Relaxed crystal structures

MgZnSe2 (Pmn21), relaxed in HSEsol:
{"group": "Pmn2_1", "cell": {"a": 4.071, "b": 8.189, "c": 5.772}, "sites": [["Mg", "2a", 0, 0.1316, 0], ["Zn", "2a", 0, 0.6189, 0.0037], ["Se", "2a", 0, 0.3834, 0.2639], ["Se", "2a", 0, 0.8678, 0.237]]}

Mg12Zn11GeSe24 (Pm), relaxed in HSEsol:
{"group": "Pm", "cell": {"a": 10.028, "b": 12.321, "c": 10.053, "beta": 109.51}, "sites": [["Mg", "1a", 0, 0, 0], ["Mg", "1a", 0.4948, 0, 0.4965], ["Mg", "1b", 0.1151, 0.5, 0.3783], ["Mg", "1b", 0.6119, 0.5, 0.8805], ["Mg", "2c", 0.1143, 0.1653, 0.384], ["Mg", "2c", 0.4908, 0.3311, 0.4955], ["Mg", "2c", 0.6174, 0.1642, 0.8774], ["Mg", "2c", 0.9993, 0.3293, 0.0067], ["Zn", "1a", 0.2398, 0, 0.7554], ["Zn", "1a", 0.7385, 0, 0.2515], ["Zn", "1b", 0.3683, 0.5, 0.1206], ["Zn", "2c", 0.2419, 0.3296, 0.7564], ["Zn", "2c", 0.3704, 0.1662, 0.1226], ["Zn", "2c", 0.7344, 0.3305, 0.2453], ["Zn", "2c", 0.8679, 0.1617, 0.6203], ["Ge", "1b", 0.8759, 0.5, 0.6251], ["Se", "1a", 0.246, 0, 0.5146], ["Se", "1a", 0.4911, 0, 0.24], ["Se", "1a", 0.7491, 0, 0.0116], ["Se", "1a", 0.9912, 0, 0.7412], ["Se", "1b", 0.1274, 0.5, 0.1283], ["Se", "1b", 0.3535, 0.5, 0.8729], ["Se", "1b", 0.6139, 0.5, 0.6258], ["Se", "1b", 0.8516, 0.5, 0.353], ["Se", "2c", 0.1314, 0.1642, 0.136], ["Se", "2c", 0.2416, 0.3332, 0.5125], ["Se", "2c", 0.3616, 0.1645, 0.8763], ["Se", "2c", 0.4885, 0.3335, 0.239], ["Se", "2c", 0.6258, 0.1662, 0.6258], ["Se", "2c", 0.7436, 0.3319, 0.0057], ["Se", "2c", 0.8546, 0.1667, 0.3722], ["Se", "2c", 0.9989, 0.3152, 0.7539]]}

BaMg11Zn12Se24 (Pm), relaxed in HSEsol:
{"group": "Pm", "cell": {"a": 10.105, "b": 12.292, "c": 10.126, "beta": 109.94}, "sites": [["Ba", "1a", 0, 0, 0], ["Mg", "1a", 0.4863, 0, 0.4776], ["Mg", "1b", 0.3782, 0.5, 0.105], ["Mg", "1b", 0.8701, 0.5, 0.5962], ["Mg", "2c", 0.3908, 0.1717, 0.1039], ["Mg", "2c", 0.4939, 0.3323, 0.4819], ["Mg", "2c", 0.8713, 0.1695, 0.5867], ["Mg", "2c", 0.9929, 0.3383, 0.9795], ["Zn", "1a", 0.2608, 0, 0.7265], ["Zn", "1a", 0.7468, 0, 0.2338], ["Zn", "1b", 0.1238, 0.5, 0.3606], ["Zn", "1b", 0.6186, 0.5, 0.8538], ["Zn", "2c", 0.1253, 0.1727, 0.373], ["Zn", "2c", 0.2492, 0.3373, 0.7332], ["Zn", "2c", 0.6159, 0.1708, 0.8507], ["Zn", "2c", 0.7555, 0.3363, 0.2222], ["Se", "1a", 0.0018, 0, 0.2976], ["Se", "1a", 0.2897, 0, 0.9736], ["Se", "1a", 0.505, 0, 0.7349], ["Se", "1a", 0.7344, 0, 0.4696], ["Se", "1b", 0.1281, 0.5, 0.6056], ["Se", "1b", 0.3636, 0.5, 0.3535], ["Se", "1b", 0.6326, 0.5, 0.1002], ["Se", "1b", 0.8583, 0.5, 0.846], ["Se", "2c", 0.0034, 0.3338, 0.2394], ["Se", "2c", 0.1363, 0.1695, 0.6175], ["Se", "2c", 0.2459, 0.334, 0.974], ["Se", "2c", 0.3586, 0.1677, 0.3472], ["Se", "2c", 0.4919, 0.3359, 0.7361], ["Se", "2c", 0.6444, 0.1679, 0.103], ["Se", "2c", 0.7397, 0.3356, 0.4575], ["Se", "2c", 0.8453, 0.1898, 0.8257]]}

Mg12Zn11SiSe24 (Pm), relaxed in HSEsol:
{"group": "Pm", "cell": {"a": 9.925, "b": 12.354, "c": 10.059, "beta": 109.31}, "sites": [["Mg", "1a", 0, 0, 0], ["Mg", "1a", 0.4929, 0, 0.4939], ["Mg", "1b", 0.1138, 0.5, 0.378], ["Mg", "1b", 0.6189, 0.5, 0.8747], ["Mg", "2c", 0.1188, 0.1678, 0.3869], ["Mg", "2c", 0.5021, 0.3356, 0.4978], ["Mg", "2c", 0.6163, 0.1636, 0.876], ["Mg", "2c", 0.9998, 0.3286, 0.0076], ["Zn", "1a", 0.2401, 0, 0.7562], ["Zn", "1a", 0.7419, 0, 0.2522], ["Zn", "1b", 0.3693, 0.5, 0.1171], ["Zn", "2c", 0.2385, 0.3303, 0.7556], ["Zn", "2c", 0.3703, 0.1658, 0.1225], ["Zn", "2c", 0.733, 0.3298, 0.2425], ["Zn", "2c", 0.8664, 0.1603, 0.6193], ["Si", "1b", 0.9053, 0.5, 0.6225], ["Se", "1a", 0.2443, 0, 0.5151], ["Se", "1a", 0.4916, 0, 0.239], ["Se", "1a", 0.7473, 0, 0.0108], ["Se", "1a", 0.9897, 0, 0.741], ["Se", "1b", 0.1265, 0.5, 0.1273], ["Se", "1b", 0.3562, 0.5, 0.8695], ["Se", "1b", 0.6526, 0.5, 0.6264], ["Se", "1b", 0.8461, 0.5, 0.35], ["Se", "2c", 0.1304, 0.1637, 0.1374], ["Se", "2c", 0.2484, 0.3363, 0.5146], ["Se", "2c", 0.359, 0.1653, 0.8758], ["Se", "2c", 0.4865, 0.3337, 0.2379], ["Se", "2c", 0.6228, 0.1657, 0.6242], ["Se", "2c", 0.7418, 0.3312, 0.0034], ["Se", "2c", 0.8558, 0.1676, 0.372], ["Se", "2c", 0.9928, 0.3142, 0.7537]]}

Mg12Zn11SnSe24 (Pm), relaxed in HSEsol:
{"group": "Pm", "cell": {"a": 9.963, "b": 12.376, "c": 10.1, "beta": 109.23}, "sites": [["Mg", "1a", 0, 0, 0], ["Mg", "1a", 0.4906, 0, 0.4927], ["Mg", "1b", 0.1131, 0.5, 0.3749], ["Mg", "1b", 0.6136, 0.5, 0.8756], ["Mg", "2c", 0.1157, 0.1662, 0.3882], ["Mg", "2c", 0.4933, 0.334, 0.4962], ["Mg", "2c", 0.6161, 0.1615, 0.8739], ["Mg", "2c", 0.9982, 0.3272, 0.014], ["Zn", "1a", 0.238, 0, 0.7572], ["Zn", "1a", 0.7394, 0, 0.2518], ["Zn", "1b", 0.3682, 0.5, 0.1173], ["Zn", "2c", 0.2408, 0.3276, 0.7589], ["Zn", "2c", 0.3689, 0.1659, 0.1229], ["Zn", "2c", 0.729, 0.3282, 0.2379], ["Zn", "2c", 0.8638, 0.1598, 0.6182], ["Sn", "1b", 0.9089, 0.5, 0.623], ["Se", "1a", 0.2434, 0, 0.5173], ["Se", "1a", 0.49, 0, 0.2388], ["Se", "1a", 0.7482, 0, 0.0119], ["Se", "1a", 0.9873, 0, 0.7402], ["Se", "1b", 0.1264, 0.5, 0.1263], ["Se", "1b", 0.3524, 0.5, 0.87], ["Se", "1b", 0.6312, 0.5, 0.6249], ["Se", "1b", 0.8441, 0.5, 0.3283], ["Se", "2c", 0.0002, 0.3036, 0.7658], ["Se", "2c", 0.1305, 0.1623, 0.1408], ["Se", "2c", 0.2413, 0.3355, 0.5152], ["Se", "2c", 0.361, 0.1633, 0.8778], ["Se", "2c", 0.4846, 0.3336, 0.238], ["Se", "2c", 0.6204, 0.1656, 0.6221], ["Se", "2c", 0.7378, 0.3296, 0.9995], ["Se", "2c", 0.8528, 0.1677, 0.3714]]}

CaMg11Zn12Se24 (Pm), relaxed in HSEsol:
{"group": "Pm", "cell": {"a": 10.065, "b": 12.253, "c": 10.069, "beta": 109.75}, "sites": [["Ca", "1a", 0, 0, 0], ["Mg", "1a", 0.4947, 0, 0.4938], ["Mg", "1b", 0.3798, 0.5, 0.1164], ["Mg", "1b", 0.8761, 0.5, 0.6126], ["Mg", "2c", 0.386, 0.1693, 0.1166], ["Mg", "2c", 0.4969, 0.3331, 0.496], ["Mg", "2c", 0.8764, 0.1688, 0.6077], ["Mg", "2c", 0.9966, 0.3361, 0.9952], ["Zn", "1a", 0.2603, 0, 0.7405], ["Zn", "1a", 0.7535, 0, 0.2446], ["Zn", "1b", 0.1253, 0.5, 0.3737], ["Zn", "1b", 0.6227, 0.5, 0.8705], ["Zn", "2c", 0.1264, 0.1693, 0.3795], ["Zn", "2c", 0.2534, 0.3351, 0.7441], ["Zn", "2c", 0.621, 0.169, 0.869], ["Zn", "2c", 0.7569, 0.3347, 0.2389], ["Se", "1a", 0.0046, 0, 0.2766], ["Se", "1a", 0.2696, 0, 0.9848], ["Se", "1a", 0.5061, 0, 0.7513], ["Se", "1a", 0.7442, 0, 0.4832], ["Se", "1b", 0.1338, 0.5, 0.6202], ["Se", "1b", 0.3656, 0.5, 0.3659], ["Se", "1b", 0.6361, 0.5, 0.1176], ["Se", "1b", 0.8631, 0.5, 0.8625], ["Se", "2c", 0.0048, 0.3336, 0.254], ["Se", "2c", 0.1377, 0.1677, 0.6253], ["Se", "2c", 0.248, 0.3337, 0.9851], ["Se", "2c", 0.3642, 0.1672, 0.3638], ["Se", "2c", 0.4988, 0.3347, 0.7521], ["Se", "2c", 0.6414, 0.1673, 0.1191], ["Se", "2c", 0.7449, 0.3348, 0.4772], ["Se", "2c", 0.8568, 0.1782, 0.8529]]}

SrMg11Zn12Se24 (Pm), relaxed in HSEsol:
{"group": "Pm", "cell": {"a": 10.087, "b": 12.276, "c": 10.096, "beta": 109.83}, "sites": [["Sr", "1a", 0, 0, 0], ["Mg", "1a", 0.4912, 0, 0.4887], ["Mg", "1b", 0.3788, 0.5, 0.1137], ["Mg", "1b", 0.873, 0.5, 0.6076], ["Mg", "2c", 0.3886, 0.1707, 0.1137], ["Mg", "2c", 0.4953, 0.3328, 0.4921], ["Mg", "2c", 0.8736, 0.1696, 0.6001], ["Mg", "2c", 0.9947, 0.3374, 0.9907], ["Zn", "1a", 0.2609, 0, 0.7365], ["Zn", "1a", 0.7507, 0, 0.2422], ["Zn", "1b", 0.1245, 0.5, 0.3704], ["Zn", "1b", 0.6204, 0.5, 0.8653], ["Zn", "2c", 0.1259, 0.1707, 0.3792], ["Zn", "2c", 0.251, 0.3361, 0.7416], ["Zn", "2c", 0.6181, 0.17, 0.8631], ["Zn", "2c", 0.7562, 0.3355, 0.2336], ["Se", "1a", 0.0035, 0, 0.2872], ["Se", "1a", 0.2807, 0, 0.9826], ["Se", "1a", 0.5058, 0, 0.7461], ["Se", "1a", 0.7402, 0, 0.4796], ["Se", "1b", 0.1308, 0.5, 0.6161], ["Se", "1b", 0.3644, 0.5, 0.3627], ["Se", "1b", 0.6343, 0.5, 0.1121], ["Se", "1b", 0.8604, 0.5, 0.8574], ["Se", "2c", 0.0042, 0.3337, 0.2501], ["Se", "2c", 0.1368, 0.1684, 0.6243], ["Se", "2c", 0.2467, 0.3338, 0.9827], ["Se", "2c", 0.3618, 0.1675, 0.3591], ["Se", "2c", 0.495, 0.3354, 0.7472], ["Se", "2c", 0.6428, 0.1677, 0.1143], ["Se", "2c", 0.7421, 0.3354, 0.4704], ["Se", "2c", 0.8506, 0.1847, 0.8422]]}

PbMg12Zn11Se24 (Pm), relaxed in HSEsol:
{"group": "Pm", "cell": {"a": 10.071, "b": 12.347, "c": 10.083, "beta": 109.54}, "sites": [["Pb", "1a", 0, 0, 0], ["Mg", "1a", 0.2456, 0, 0.7518], ["Mg", "1a", 0.7363, 0, 0.2578], ["Mg", "1b", 0.1298, 0.5, 0.3753], ["Mg", "1b", 0.6228, 0.5, 0.8706], ["Mg", "2c", 0.1287, 0.1723, 0.3869], ["Mg", "2c", 0.2406, 0.3365, 0.7598], ["Mg", "2c", 0.612, 0.1712, 0.8686], ["Mg", "2c", 0.7468, 0.3373, 0.2506], ["Zn", "1a", 0.4967, 0, 0.4962], ["Zn", "1b", 0.3684, 0.5, 0.1314], ["Zn", "1b", 0.8659, 0.5, 0.6258], ["Zn", "2c", 0.3733, 0.1723, 0.1336], ["Zn", "2c", 0.4994, 0.3338, 0.4979], ["Zn", "2c", 0.8612, 0.1706, 0.6159], ["Zn", "2c", 0.996, 0.3394, 0.9948], ["Se", "1a", 0.2566, 0, 0.5027], ["Se", "1a", 0.4793, 0, 0.2489], ["Se", "1a", 0.7169, 0, 0.9996], ["Se", "1a", 0.981, 0, 0.71], ["Se", "1b", 0.1198, 0.5, 0.1161], ["Se", "1b", 0.3752, 0.5, 0.8912], ["Se", "1b", 0.6196, 0.5, 0.6149], ["Se", "1b", 0.8794, 0.5, 0.387], ["Se", "2c", 0.1352, 0.194, 0.1386], ["Se", "2c", 0.2617, 0.3372, 0.514], ["Se", "2c", 0.3647, 0.1684, 0.8874], ["Se", "2c", 0.4931, 0.3369, 0.2529], ["Se", "2c", 0.6172, 0.1666, 0.6142], ["Se", "2c", 0.7539, 0.3337, 0.9989], ["Se", "2c", 0.8707, 0.1691, 0.377], ["Se", "2c", 0.9814, 0.3334, 0.7464]]}
